Relaxed crystal structures

Na4MnO4 (P-1), relaxed in r2SCAN+U:
{"group": "P-1", "cell": {"a": 5.562, "b": 5.796, "c": 8.515, "alpha": 88.04, "beta": 70.96, "gamma": 67.78}, "sites": [["Na", "2i", 0.0501, 0.225, 0.4342], ["Na", "2i", 0.2129, 0.2511, 0.024], ["Na", "2i", 0.2506, 0.7339, 0.1722], ["Na", "2i", 0.4316, 0.2674, 0.6136], ["Mn", "2i", 0.3951, 0.7833, 0.7544], ["O", "2i", 0.1931, 0.9912, 0.6435], ["O", "2i", 0.2545, 0.6089, 0.9114], ["O", "2i", 0.3248, 0.4708, 0.3819], ["O", "2i", 0.4485, 0.0207, 0.1989]]}

Na32Mn7HfO32 (P1), relaxed in r2SCAN+U:
{"group": "P1", "cell": {"a": 10.819, "b": 10.56, "c": 11.158, "alpha": 62.07, "beta": 118.19, "gamma": 112.33}, "sites": [["Na", "1a", 0.1046, 0.407, 0.0273], ["Na", "1a", 0.8967, 0.0955, 0.4643], ["Na", "1a", 0.8851, 0.1964, 0.8309], ["Na", "1a", 0.1166, 0.3241, 0.6604], ["Na", "1a", 0.7165, 0.4366, 0.7323], ["Na", "1a", 0.2889, 0.0643, 0.7554], ["Na", "1a", 0.1762, 0.7367, 0.8623], ["Na", "1a", 0.8266, 0.7496, 0.623], ["Na", "1a", 0.604, 0.1556, 0.2749], ["Na", "1a", 0.3969, 0.8415, 0.721], ["Na", "1a", 0.3821, 0.9353, 0.0853], ["Na", "1a", 0.6153, 0.0602, 0.9138], ["Na", "1a", 0.2199, 0.1908, 0.9893], ["Na", "1a", 0.7795, 0.8054, 0.0179], ["Na", "1a", 0.6717, 0.4893, 0.1162], ["Na", "1a", 0.3283, 0.5066, 0.8805], ["Na", "1a", 0.1055, 0.9061, 0.5209], ["Na", "1a", 0.8913, 0.5839, 0.9736], ["Na", "1a", 0.8871, 0.6861, 0.3369], ["Na", "1a", 0.1162, 0.8028, 0.1747], ["Na", "1a", 0.718, 0.9363, 0.2341], ["Na", "1a", 0.2796, 0.5597, 0.2643], ["Na", "1a", 0.1726, 0.2396, 0.3649], ["Na", "1a", 0.8252, 0.255, 0.1283], ["Na", "1a", 0.6023, 0.6533, 0.7767], ["Na", "1a", 0.3964, 0.3432, 0.2205], ["Na", "1a", 0.385, 0.4374, 0.5821], ["Na", "1a", 0.6112, 0.5626, 0.4101], ["Na", "1a", 0.2221, 0.6884, 0.4848], ["Na", "1a", 0.781, 0.3162, 0.5075], ["Na", "1a", 0.6693, 0.9957, 0.6148], ["Na", "1a", 0.327, 0.0084, 0.3773], ["Hf", "1a", 0.9863, 0.959, 0.7966], ["Mn", "1a", 0.0146, 0.5394, 0.704], ["Mn", "1a", 0.4853, 0.7094, 0.0443], ["Mn", "1a", 0.5119, 0.286, 0.9524], ["Mn", "1a", 0.9844, 0.4562, 0.2943], ["Mn", "1a", 0.0141, 0.0394, 0.2001], ["Mn", "1a", 0.4858, 0.2102, 0.5415], ["Mn", "1a", 0.5172, 0.7902, 0.4554], ["O", "1a", 0.8207, 0.8065, 0.8271], ["O", "1a", 0.1737, 0.6694, 0.6811], ["O", "1a", 0.1522, 0.968, 0.9717], ["O", "1a", 0.8483, 0.5366, 0.5512], ["O", "1a", 0.9556, 0.5643, 0.8141], ["O", "1a", 0.0487, 0.928, 0.6772], ["O", "1a", 0.0918, 0.3806, 0.8223], ["O", "1a", 0.9142, 0.1394, 0.6711], ["O", "1a", 0.3273, 0.5766, 0.0656], ["O", "1a", 0.6703, 0.4173, 0.9311], ["O", "1a", 0.6511, 0.7137, 0.1976], ["O", "1a", 0.348, 0.284, 0.7966], ["O", "1a", 0.4554, 0.3158, 0.0614], ["O", "1a", 0.5421, 0.681, 0.9352], ["O", "1a", 0.5876, 0.1253, 0.0695], ["O", "1a", 0.4091, 0.8701, 0.9271], ["O", "1a", 0.8236, 0.3239, 0.3107], ["O", "1a", 0.1736, 0.1738, 0.1843], ["O", "1a", 0.1508, 0.4685, 0.4446], ["O", "1a", 0.8503, 0.0347, 0.0454], ["O", "1a", 0.9537, 0.0656, 0.308], ["O", "1a", 0.0438, 0.4312, 0.1846], ["O", "1a", 0.0897, 0.8787, 0.3191], ["O", "1a", 0.9101, 0.6162, 0.1828], ["O", "1a", 0.3282, 0.0761, 0.5611], ["O", "1a", 0.6784, 0.9222, 0.4369], ["O", "1a", 0.6484, 0.2119, 0.6975], ["O", "1a", 0.3525, 0.7799, 0.3049], ["O", "1a", 0.4565, 0.8171, 0.5632], ["O", "1a", 0.5451, 0.1853, 0.4317], ["O", "1a", 0.5882, 0.6275, 0.5679], ["O", "1a", 0.409, 0.3703, 0.4264]]}

Na32Mn7SnO32 (P1), relaxed in r2SCAN+U:
{"group": "P1", "cell": {"a": 10.821, "b": 10.544, "c": 11.156, "alpha": 62.04, "beta": 118.21, "gamma": 112.33}, "sites": [["Na", "1a", 0.1046, 0.407, 0.0273], ["Na", "1a", 0.8978, 0.0945, 0.4667], ["Na", "1a", 0.8852, 0.1947, 0.8311], ["Na", "1a", 0.1163, 0.3227, 0.6605], ["Na", "1a", 0.7174, 0.4369, 0.7328], ["Na", "1a", 0.2874, 0.0641, 0.7554], ["Na", "1a", 0.1759, 0.7381, 0.8627], ["Na", "1a", 0.8275, 0.7514, 0.6247], ["Na", "1a", 0.6046, 0.1554, 0.2757], ["Na", "1a", 0.3972, 0.8417, 0.7212], ["Na", "1a", 0.3839, 0.9348, 0.0855], ["Na", "1a", 0.6153, 0.061, 0.9135], ["Na", "1a", 0.2197, 0.1905, 0.9886], ["Na", "1a", 0.7796, 0.8064, 0.0182], ["Na", "1a", 0.672, 0.4894, 0.1168], ["Na", "1a", 0.3281, 0.5065, 0.8807], ["Na", "1a", 0.1057, 0.906, 0.5212], ["Na", "1a", 0.8921, 0.5851, 0.9736], ["Na", "1a", 0.8872, 0.6858, 0.3372], ["Na", "1a", 0.1158, 0.8017, 0.1753], ["Na", "1a", 0.7188, 0.9364, 0.2345], ["Na", "1a", 0.28, 0.56, 0.2644], ["Na", "1a", 0.1728, 0.2396, 0.3656], ["Na", "1a", 0.8257, 0.2551, 0.1286], ["Na", "1a", 0.6016, 0.653, 0.7764], ["Na", "1a", 0.3965, 0.343, 0.2209], ["Na", "1a", 0.3855, 0.4368, 0.5829], ["Na", "1a", 0.6119, 0.5626, 0.4109], ["Na", "1a", 0.2222, 0.688, 0.4855], ["Na", "1a", 0.7805, 0.3159, 0.5079], ["Na", "1a", 0.671, 0.9948, 0.616], ["Na", "1a", 0.3274, 0.0081, 0.3776], ["Sn", "1a", 0.9865, 0.9585, 0.7977], ["Mn", "1a", 0.0148, 0.5396, 0.7042], ["Mn", "1a", 0.4856, 0.7091, 0.0444], ["Mn", "1a", 0.5122, 0.2864, 0.9528], ["Mn", "1a", 0.9847, 0.4562, 0.2946], ["Mn", "1a", 0.0144, 0.0395, 0.2005], ["Mn", "1a", 0.4861, 0.2099, 0.5419], ["Mn", "1a", 0.5171, 0.7901, 0.4553], ["O", "1a", 0.8179, 0.808, 0.8261], ["O", "1a", 0.1741, 0.6696, 0.6816], ["O", "1a", 0.1537, 0.9654, 0.9724], ["O", "1a", 0.8487, 0.5362, 0.5515], ["O", "1a", 0.9558, 0.5648, 0.8143], ["O", "1a", 0.0503, 0.9296, 0.676], ["O", "1a", 0.0916, 0.3801, 0.8223], ["O", "1a", 0.9126, 0.1395, 0.6693], ["O", "1a", 0.3272, 0.5767, 0.0656], ["O", "1a", 0.6707, 0.418, 0.9315], ["O", "1a", 0.6514, 0.7136, 0.1978], ["O", "1a", 0.3479, 0.2835, 0.7976], ["O", "1a", 0.4553, 0.3153, 0.062], ["O", "1a", 0.5425, 0.6807, 0.9354], ["O", "1a", 0.588, 0.1255, 0.0697], ["O", "1a", 0.4099, 0.8702, 0.9273], ["O", "1a", 0.8241, 0.324, 0.3115], ["O", "1a", 0.1738, 0.1735, 0.1841], ["O", "1a", 0.1513, 0.4684, 0.4449], ["O", "1a", 0.8503, 0.0352, 0.0459], ["O", "1a", 0.9542, 0.0658, 0.3085], ["O", "1a", 0.0441, 0.4316, 0.1848], ["O", "1a", 0.0898, 0.8784, 0.3193], ["O", "1a", 0.9101, 0.6165, 0.1824], ["O", "1a", 0.3283, 0.0759, 0.5614], ["O", "1a", 0.6781, 0.9219, 0.4366], ["O", "1a", 0.649, 0.2127, 0.6974], ["O", "1a", 0.3525, 0.7813, 0.304], ["O", "1a", 0.4566, 0.8168, 0.5633], ["O", "1a", 0.5454, 0.1851, 0.4322], ["O", "1a", 0.5887, 0.6274, 0.5686], ["O", "1a", 0.4094, 0.3703, 0.4266]]}

Na32Mn7HfO32 (P1), relaxed in r2SCANh:
{"group": "P1", "cell": {"a": 10.765, "b": 10.539, "c": 11.128, "alpha": 62.06, "beta": 118.12, "gamma": 112.24}, "sites": [["Na", "1a", 0.1046, 0.407, 0.0273], ["Na", "1a", 0.897, 0.0953, 0.4642], ["Na", "1a", 0.8843, 0.197, 0.8301], ["Na", "1a", 0.1169, 0.3239, 0.6605], ["Na", "1a", 0.7161, 0.4368, 0.732], ["Na", "1a", 0.2899, 0.0641, 0.7552], ["Na", "1a", 0.1765, 0.7364, 0.8618], ["Na", "1a", 0.8268, 0.7498, 0.6236], ["Na", "1a", 0.6042, 0.1557, 0.275], ["Na", "1a", 0.397, 0.8411, 0.7208], ["Na", "1a", 0.3822, 0.9348, 0.0852], ["Na", "1a", 0.616, 0.0595, 0.9145], ["Na", "1a", 0.2196, 0.1906, 0.9893], ["Na", "1a", 0.7795, 0.8048, 0.0182], ["Na", "1a", 0.6717, 0.4886, 0.1155], ["Na", "1a", 0.3282, 0.5065, 0.8808], ["Na", "1a", 0.1057, 0.906, 0.5209], ["Na", "1a", 0.891, 0.5834, 0.9734], ["Na", "1a", 0.8868, 0.6862, 0.3365], ["Na", "1a", 0.1171, 0.8018, 0.1757], ["Na", "1a", 0.7181, 0.9363, 0.2343], ["Na", "1a", 0.2795, 0.5591, 0.2641], ["Na", "1a", 0.1725, 0.2389, 0.3645], ["Na", "1a", 0.8252, 0.2551, 0.1286], ["Na", "1a", 0.602, 0.6532, 0.7765], ["Na", "1a", 0.3963, 0.3429, 0.2202], ["Na", "1a", 0.3844, 0.438, 0.5812], ["Na", "1a", 0.6114, 0.5623, 0.4102], ["Na", "1a", 0.2221, 0.6885, 0.4846], ["Na", "1a", 0.781, 0.3161, 0.5072], ["Na", "1a", 0.669, 0.9955, 0.6141], ["Na", "1a", 0.3271, 0.0089, 0.3775], ["Hf", "1a", 0.9864, 0.9589, 0.7969], ["Mn", "1a", 0.0146, 0.5392, 0.704], ["Mn", "1a", 0.4853, 0.7091, 0.0441], ["Mn", "1a", 0.5118, 0.2855, 0.9523], ["Mn", "1a", 0.9842, 0.456, 0.2941], ["Mn", "1a", 0.0143, 0.0391, 0.2], ["Mn", "1a", 0.4857, 0.2104, 0.5413], ["Mn", "1a", 0.5174, 0.7901, 0.4553], ["O", "1a", 0.8205, 0.8061, 0.8269], ["O", "1a", 0.173, 0.6691, 0.6812], ["O", "1a", 0.1522, 0.9677, 0.9723], ["O", "1a", 0.8489, 0.5359, 0.5513], ["O", "1a", 0.9563, 0.5644, 0.8137], ["O", "1a", 0.0494, 0.9282, 0.6776], ["O", "1a", 0.0914, 0.3809, 0.8219], ["O", "1a", 0.914, 0.1393, 0.6711], ["O", "1a", 0.3279, 0.5764, 0.065], ["O", "1a", 0.6693, 0.417, 0.9312], ["O", "1a", 0.6505, 0.7145, 0.1974], ["O", "1a", 0.3487, 0.2834, 0.7963], ["O", "1a", 0.4559, 0.3152, 0.061], ["O", "1a", 0.5413, 0.6804, 0.9354], ["O", "1a", 0.5873, 0.1255, 0.0692], ["O", "1a", 0.4098, 0.8692, 0.9274], ["O", "1a", 0.824, 0.3236, 0.3101], ["O", "1a", 0.1729, 0.1736, 0.1844], ["O", "1a", 0.1499, 0.4696, 0.4441], ["O", "1a", 0.8514, 0.0338, 0.0452], ["O", "1a", 0.9545, 0.0655, 0.3075], ["O", "1a", 0.0429, 0.4308, 0.1849], ["O", "1a", 0.0895, 0.8791, 0.3186], ["O", "1a", 0.9106, 0.6154, 0.1831], ["O", "1a", 0.3291, 0.0759, 0.5606], ["O", "1a", 0.6785, 0.9224, 0.4378], ["O", "1a", 0.6472, 0.2126, 0.6976], ["O", "1a", 0.3536, 0.7782, 0.3052], ["O", "1a", 0.4571, 0.8171, 0.5625], ["O", "1a", 0.5444, 0.1854, 0.4319], ["O", "1a", 0.5876, 0.6281, 0.5673], ["O", "1a", 0.4092, 0.3697, 0.4263]]}

Na32Mn7NbO32 (P1), relaxed in r2SCAN+U:
{"group": "P1", "cell": {"a": 10.849, "b": 10.488, "c": 11.219, "alpha": 62.41, "beta": 118.54, "gamma": 112.59}, "sites": [["Na", "1a", 0.1046, 0.407, 0.0273], ["Na", "1a", 0.8988, 0.1002, 0.4598], ["Na", "1a", 0.8918, 0.2004, 0.839], ["Na", "1a", 0.1265, 0.3365, 0.6654], ["Na", "1a", 0.7175, 0.4361, 0.7317], ["Na", "1a", 0.2948, 0.0668, 0.7494], ["Na", "1a", 0.1759, 0.7263, 0.8586], ["Na", "1a", 0.8296, 0.7361, 0.6143], ["Na", "1a", 0.6073, 0.1581, 0.275], ["Na", "1a", 0.396, 0.8402, 0.7166], ["Na", "1a", 0.384, 0.9367, 0.0807], ["Na", "1a", 0.617, 0.0607, 0.9137], ["Na", "1a", 0.2216, 0.1928, 0.9938], ["Na", "1a", 0.7832, 0.8084, 0.0239], ["Na", "1a", 0.6733, 0.4918, 0.116], ["Na", "1a", 0.3272, 0.5094, 0.8762], ["Na", "1a", 0.1055, 0.8975, 0.5198], ["Na", "1a", 0.8932, 0.5795, 0.9767], ["Na", "1a", 0.8922, 0.6903, 0.3351], ["Na", "1a", 0.1187, 0.8023, 0.1737], ["Na", "1a", 0.7224, 0.9375, 0.2363], ["Na", "1a", 0.2844, 0.562, 0.2652], ["Na", "1a", 0.1775, 0.243, 0.3661], ["Na", "1a", 0.8287, 0.2562, 0.1251], ["Na", "1a", 0.6045, 0.6557, 0.7742], ["Na", "1a", 0.3995, 0.3471, 0.2194], ["Na", "1a", 0.3878, 0.4367, 0.5836], ["Na", "1a", 0.6133, 0.5713, 0.4036], ["Na", "1a", 0.2258, 0.6905, 0.484], ["Na", "1a", 0.786, 0.3304, 0.5071], ["Na", "1a", 0.6693, 1.0054, 0.6125], ["Na", "1a", 0.3301, 0.01, 0.3765], ["Nb", "1a", 0.987, 0.9596, 0.7923], ["Mn", "1a", 0.014, 0.5345, 0.7059], ["Mn", "1a", 0.4872, 0.7139, 0.0392], ["Mn", "1a", 0.5129, 0.2843, 0.9539], ["Mn", "1a", 0.9881, 0.4584, 0.2955], ["Mn", "1a", 0.0183, 0.0428, 0.2021], ["Mn", "1a", 0.4902, 0.2127, 0.5397], ["Mn", "1a", 0.5219, 0.7953, 0.454], ["O", "1a", 0.8312, 0.8169, 0.8286], ["O", "1a", 0.1786, 0.6743, 0.6671], ["O", "1a", 0.1419, 0.9681, 0.9615], ["O", "1a", 0.8477, 0.5627, 0.537], ["O", "1a", 0.9492, 0.5517, 0.8262], ["O", "1a", 0.0474, 0.9268, 0.6816], ["O", "1a", 0.0987, 0.3721, 0.8359], ["O", "1a", 0.9226, 0.1345, 0.6774], ["O", "1a", 0.3328, 0.58, 0.0675], ["O", "1a", 0.668, 0.4187, 0.9304], ["O", "1a", 0.6531, 0.7198, 0.1902], ["O", "1a", 0.3499, 0.2792, 0.7957], ["O", "1a", 0.4578, 0.3149, 0.0622], ["O", "1a", 0.5467, 0.6861, 0.9317], ["O", "1a", 0.5916, 0.1245, 0.073], ["O", "1a", 0.4051, 0.8725, 0.9211], ["O", "1a", 0.8279, 0.3269, 0.3152], ["O", "1a", 0.1792, 0.1753, 0.1883], ["O", "1a", 0.1548, 0.4667, 0.4462], ["O", "1a", 0.853, 0.0395, 0.048], ["O", "1a", 0.9587, 0.0649, 0.3128], ["O", "1a", 0.0472, 0.43, 0.1888], ["O", "1a", 0.0926, 0.8819, 0.3126], ["O", "1a", 0.9122, 0.6188, 0.1791], ["O", "1a", 0.3318, 0.0792, 0.5588], ["O", "1a", 0.6873, 0.9249, 0.4439], ["O", "1a", 0.6538, 0.2053, 0.6971], ["O", "1a", 0.3571, 0.789, 0.2986], ["O", "1a", 0.4644, 0.8249, 0.5608], ["O", "1a", 0.5496, 0.1913, 0.4289], ["O", "1a", 0.5867, 0.6297, 0.5662], ["O", "1a", 0.4147, 0.374, 0.4276]]}

Na32Mn7TaO32 (P1), relaxed in r2SCAN+U:
{"group": "P1", "cell": {"a": 10.849, "b": 10.491, "c": 11.221, "alpha": 62.4, "beta": 118.54, "gamma": 112.59}, "sites": [["Na", "1a", 0.1046, 0.407, 0.0273], ["Na", "1a", 0.8986, 0.1005, 0.4592], ["Na", "1a", 0.8917, 0.2007, 0.839], ["Na", "1a", 0.1265, 0.3366, 0.6654], ["Na", "1a", 0.7173, 0.4361, 0.7316], ["Na", "1a", 0.2951, 0.0668, 0.7492], ["Na", "1a", 0.176, 0.7261, 0.8585], ["Na", "1a", 0.8295, 0.7359, 0.6142], ["Na", "1a", 0.6072, 0.1581, 0.2748], ["Na", "1a", 0.3959, 0.8402, 0.7165], ["Na", "1a", 0.3835, 0.9368, 0.0803], ["Na", "1a", 0.617, 0.0605, 0.9138], ["Na", "1a", 0.2215, 0.1929, 0.9939], ["Na", "1a", 0.7832, 0.8084, 0.0237], ["Na", "1a", 0.6732, 0.4918, 0.1159], ["Na", "1a", 0.3273, 0.5095, 0.8762], ["Na", "1a", 0.1053, 0.8975, 0.5198], ["Na", "1a", 0.8931, 0.5794, 0.9766], ["Na", "1a", 0.8921, 0.6903, 0.335], ["Na", "1a", 0.1188, 0.8024, 0.1738], ["Na", "1a", 0.7222, 0.9375, 0.2361], ["Na", "1a", 0.2843, 0.562, 0.2652], ["Na", "1a", 0.1775, 0.243, 0.366], ["Na", "1a", 0.8286, 0.2562, 0.125], ["Na", "1a", 0.6048, 0.656, 0.7741], ["Na", "1a", 0.3994, 0.3471, 0.2193], ["Na", "1a", 0.3877, 0.4368, 0.5835], ["Na", "1a", 0.6132, 0.5712, 0.4035], ["Na", "1a", 0.2257, 0.6906, 0.484], ["Na", "1a", 0.7861, 0.3301, 0.5072], ["Na", "1a", 0.6689, 1.0055, 0.6122], ["Na", "1a", 0.33, 0.01, 0.3765], ["Ta", "1a", 0.987, 0.9596, 0.7924], ["Mn", "1a", 0.0139, 0.5344, 0.7059], ["Mn", "1a", 0.4871, 0.714, 0.0391], ["Mn", "1a", 0.5128, 0.2843, 0.9537], ["Mn", "1a", 0.9881, 0.4584, 0.2954], ["Mn", "1a", 0.0183, 0.0428, 0.202], ["Mn", "1a", 0.4901, 0.2128, 0.5396], ["Mn", "1a", 0.5219, 0.7954, 0.4539], ["O", "1a", 0.8312, 0.8164, 0.8287], ["O", "1a", 0.1786, 0.6743, 0.6671], ["O", "1a", 0.1418, 0.9685, 0.9619], ["O", "1a", 0.8477, 0.5625, 0.5369], ["O", "1a", 0.9491, 0.5514, 0.8261], ["O", "1a", 0.0475, 0.9265, 0.6818], ["O", "1a", 0.0988, 0.3721, 0.836], ["O", "1a", 0.9227, 0.1346, 0.6776], ["O", "1a", 0.3328, 0.58, 0.0675], ["O", "1a", 0.6679, 0.4187, 0.9303], ["O", "1a", 0.653, 0.7198, 0.1901], ["O", "1a", 0.3498, 0.279, 0.7956], ["O", "1a", 0.4577, 0.3149, 0.062], ["O", "1a", 0.5467, 0.6861, 0.9317], ["O", "1a", 0.5914, 0.1245, 0.0729], ["O", "1a", 0.405, 0.8725, 0.921], ["O", "1a", 0.8278, 0.3269, 0.315], ["O", "1a", 0.1792, 0.1753, 0.1883], ["O", "1a", 0.1547, 0.4669, 0.4461], ["O", "1a", 0.853, 0.0394, 0.0479], ["O", "1a", 0.9586, 0.0648, 0.3127], ["O", "1a", 0.0471, 0.43, 0.1887], ["O", "1a", 0.0925, 0.8819, 0.3126], ["O", "1a", 0.9122, 0.6187, 0.1791], ["O", "1a", 0.3319, 0.0792, 0.5586], ["O", "1a", 0.6874, 0.925, 0.4439], ["O", "1a", 0.6536, 0.2052, 0.6971], ["O", "1a", 0.3571, 0.789, 0.2985], ["O", "1a", 0.4643, 0.8249, 0.5607], ["O", "1a", 0.5495, 0.1914, 0.4287], ["O", "1a", 0.5866, 0.6297, 0.566], ["O", "1a", 0.4146, 0.374, 0.4275]]}

Na32Mn7GaO32 (P1), relaxed in r2SCAN+U:
{"group": "P1", "cell": {"a": 10.754, "b": 10.546, "c": 11.141, "alpha": 62.06, "beta": 118.44, "gamma": 112.33}, "sites": [["Na", "1a", 0.1046, 0.407, 0.0273], ["Na", "1a", 0.8983, 0.0935, 0.4696], ["Na", "1a", 0.881, 0.177, 0.8294], ["Na", "1a", 0.1084, 0.3151, 0.6528], ["Na", "1a", 0.7156, 0.4378, 0.7404], ["Na", "1a", 0.2715, 0.065, 0.7581], ["Na", "1a", 0.1694, 0.7565, 0.8661], ["Na", "1a", 0.8273, 0.7677, 0.6291], ["Na", "1a", 0.6025, 0.1572, 0.2722], ["Na", "1a", 0.3953, 0.8474, 0.7168], ["Na", "1a", 0.3814, 0.938, 0.0811], ["Na", "1a", 0.61, 0.0679, 0.9046], ["Na", "1a", 0.2156, 0.1834, 0.9799], ["Na", "1a", 0.7798, 0.8118, 0.0024], ["Na", "1a", 0.6715, 0.4948, 0.1165], ["Na", "1a", 0.329, 0.5051, 0.8763], ["Na", "1a", 0.1014, 0.9158, 0.5154], ["Na", "1a", 0.8957, 0.5977, 0.9708], ["Na", "1a", 0.8868, 0.6958, 0.3243], ["Na", "1a", 0.109, 0.8175, 0.1526], ["Na", "1a", 0.7143, 0.9376, 0.2257], ["Na", "1a", 0.2801, 0.564, 0.2592], ["Na", "1a", 0.1711, 0.243, 0.3641], ["Na", "1a", 0.8235, 0.2591, 0.1273], ["Na", "1a", 0.6054, 0.6591, 0.7735], ["Na", "1a", 0.3953, 0.3445, 0.218], ["Na", "1a", 0.3871, 0.4392, 0.5806], ["Na", "1a", 0.6177, 0.5575, 0.4157], ["Na", "1a", 0.2155, 0.6914, 0.4682], ["Na", "1a", 0.783, 0.3072, 0.5089], ["Na", "1a", 0.6787, 0.9897, 0.6163], ["Na", "1a", 0.3271, 0.0101, 0.3744], ["Ga", "1a", 0.9846, 0.9619, 0.7861], ["Mn", "1a", 0.0164, 0.5421, 0.7029], ["Mn", "1a", 0.4827, 0.7094, 0.0401], ["Mn", "1a", 0.5116, 0.2935, 0.9502], ["Mn", "1a", 0.9847, 0.4594, 0.2901], ["Mn", "1a", 0.011, 0.0432, 0.1947], ["Mn", "1a", 0.4863, 0.2128, 0.5399], ["Mn", "1a", 0.5127, 0.7885, 0.4505], ["O", "1a", 0.8252, 0.8162, 0.818], ["O", "1a", 0.1601, 0.6739, 0.6703], ["O", "1a", 0.1506, 0.9669, 0.9489], ["O", "1a", 0.8736, 0.5331, 0.5478], ["O", "1a", 0.9601, 0.5686, 0.8074], ["O", "1a", 0.0418, 0.9321, 0.6685], ["O", "1a", 0.0781, 0.3826, 0.8104], ["O", "1a", 0.9135, 0.1339, 0.669], ["O", "1a", 0.3205, 0.5792, 0.0545], ["O", "1a", 0.6728, 0.4237, 0.9313], ["O", "1a", 0.6468, 0.7039, 0.2003], ["O", "1a", 0.3461, 0.2993, 0.7944], ["O", "1a", 0.4527, 0.3178, 0.0609], ["O", "1a", 0.5385, 0.6823, 0.9293], ["O", "1a", 0.5849, 0.1308, 0.0623], ["O", "1a", 0.4112, 0.873, 0.9248], ["O", "1a", 0.8233, 0.3281, 0.3074], ["O", "1a", 0.1712, 0.1772, 0.1747], ["O", "1a", 0.1523, 0.4661, 0.4419], ["O", "1a", 0.8428, 0.0296, 0.0445], ["O", "1a", 0.951, 0.0713, 0.3016], ["O", "1a", 0.0434, 0.436, 0.1784], ["O", "1a", 0.0883, 0.8835, 0.3131], ["O", "1a", 0.9113, 0.6211, 0.1788], ["O", "1a", 0.3275, 0.0794, 0.5606], ["O", "1a", 0.668, 0.923, 0.4242], ["O", "1a", 0.6529, 0.2289, 0.6925], ["O", "1a", 0.3466, 0.7847, 0.298], ["O", "1a", 0.4519, 0.8134, 0.5601], ["O", "1a", 0.5452, 0.1838, 0.4325], ["O", "1a", 0.5943, 0.6288, 0.5665], ["O", "1a", 0.4099, 0.3729, 0.4222]]}

Na32Mn7TiO32 (P1), relaxed in r2SCAN+U:
{"group": "P1", "cell": {"a": 10.783, "b": 10.523, "c": 11.118, "alpha": 62.08, "beta": 118.17, "gamma": 112.33}, "sites": [["Na", "1a", 0.1046, 0.407, 0.0273], ["Na", "1a", 0.8963, 0.0944, 0.4682], ["Na", "1a", 0.888, 0.1893, 0.8355], ["Na", "1a", 0.1159, 0.3192, 0.6619], ["Na", "1a", 0.7178, 0.436, 0.7331], ["Na", "1a", 0.2818, 0.0632, 0.7573], ["Na", "1a", 0.1726, 0.7388, 0.8648], ["Na", "1a", 0.8264, 0.7523, 0.6268], ["Na", "1a", 0.6037, 0.1561, 0.2757], ["Na", "1a", 0.3958, 0.8429, 0.7213], ["Na", "1a", 0.3786, 0.9392, 0.0817], ["Na", "1a", 0.6127, 0.0616, 0.9127], ["Na", "1a", 0.2179, 0.1903, 0.9853], ["Na", "1a", 0.7819, 0.8094, 0.0162], ["Na", "1a", 0.672, 0.4914, 0.1184], ["Na", "1a", 0.328, 0.5084, 0.8799], ["Na", "1a", 0.1036, 0.9063, 0.5234], ["Na", "1a", 0.8946, 0.5883, 0.9738], ["Na", "1a", 0.8861, 0.6862, 0.3369], ["Na", "1a", 0.112, 0.8087, 0.167], ["Na", "1a", 0.7173, 0.9373, 0.2334], ["Na", "1a", 0.2808, 0.562, 0.2657], ["Na", "1a", 0.1731, 0.2414, 0.3669], ["Na", "1a", 0.8258, 0.2564, 0.1287], ["Na", "1a", 0.6057, 0.6563, 0.7775], ["Na", "1a", 0.3962, 0.3432, 0.2216], ["Na", "1a", 0.3863, 0.4366, 0.5853], ["Na", "1a", 0.6121, 0.5624, 0.4115], ["Na", "1a", 0.2204, 0.6891, 0.4837], ["Na", "1a", 0.7822, 0.313, 0.5129], ["Na", "1a", 0.673, 0.9943, 0.6188], ["Na", "1a", 0.3267, 0.0075, 0.3775], ["Ti", "1a", 0.9846, 0.9595, 0.7922], ["Mn", "1a", 0.0142, 0.5397, 0.704], ["Mn", "1a", 0.4849, 0.7108, 0.0441], ["Mn", "1a", 0.5129, 0.2887, 0.9531], ["Mn", "1a", 0.9852, 0.4574, 0.2952], ["Mn", "1a", 0.0134, 0.0404, 0.2021], ["Mn", "1a", 0.486, 0.2089, 0.5433], ["Mn", "1a", 0.5153, 0.7911, 0.4544], ["O", "1a", 0.8298, 0.8158, 0.8245], ["O", "1a", 0.1735, 0.6715, 0.6819], ["O", "1a", 0.1412, 0.9686, 0.9563], ["O", "1a", 0.8477, 0.5356, 0.551], ["O", "1a", 0.9551, 0.5642, 0.8146], ["O", "1a", 0.0425, 0.929, 0.68], ["O", "1a", 0.0911, 0.38, 0.8213], ["O", "1a", 0.9176, 0.1302, 0.6772], ["O", "1a", 0.327, 0.5774, 0.0662], ["O", "1a", 0.6725, 0.4203, 0.9322], ["O", "1a", 0.6504, 0.7131, 0.1981], ["O", "1a", 0.3477, 0.2827, 0.7991], ["O", "1a", 0.4546, 0.3169, 0.0622], ["O", "1a", 0.5437, 0.6844, 0.9343], ["O", "1a", 0.5873, 0.127, 0.0696], ["O", "1a", 0.4069, 0.8713, 0.9274], ["O", "1a", 0.8248, 0.325, 0.3139], ["O", "1a", 0.1734, 0.1736, 0.1836], ["O", "1a", 0.152, 0.4671, 0.4466], ["O", "1a", 0.8477, 0.0351, 0.0488], ["O", "1a", 0.9541, 0.0667, 0.3113], ["O", "1a", 0.0448, 0.4325, 0.1851], ["O", "1a", 0.0883, 0.8788, 0.3192], ["O", "1a", 0.9101, 0.618, 0.182], ["O", "1a", 0.3267, 0.0766, 0.5633], ["O", "1a", 0.676, 0.9225, 0.4356], ["O", "1a", 0.6511, 0.2104, 0.6981], ["O", "1a", 0.3496, 0.7869, 0.3011], ["O", "1a", 0.4569, 0.8174, 0.5646], ["O", "1a", 0.5452, 0.1837, 0.4331], ["O", "1a", 0.588, 0.6282, 0.5685], ["O", "1a", 0.4107, 0.3704, 0.4287]]}
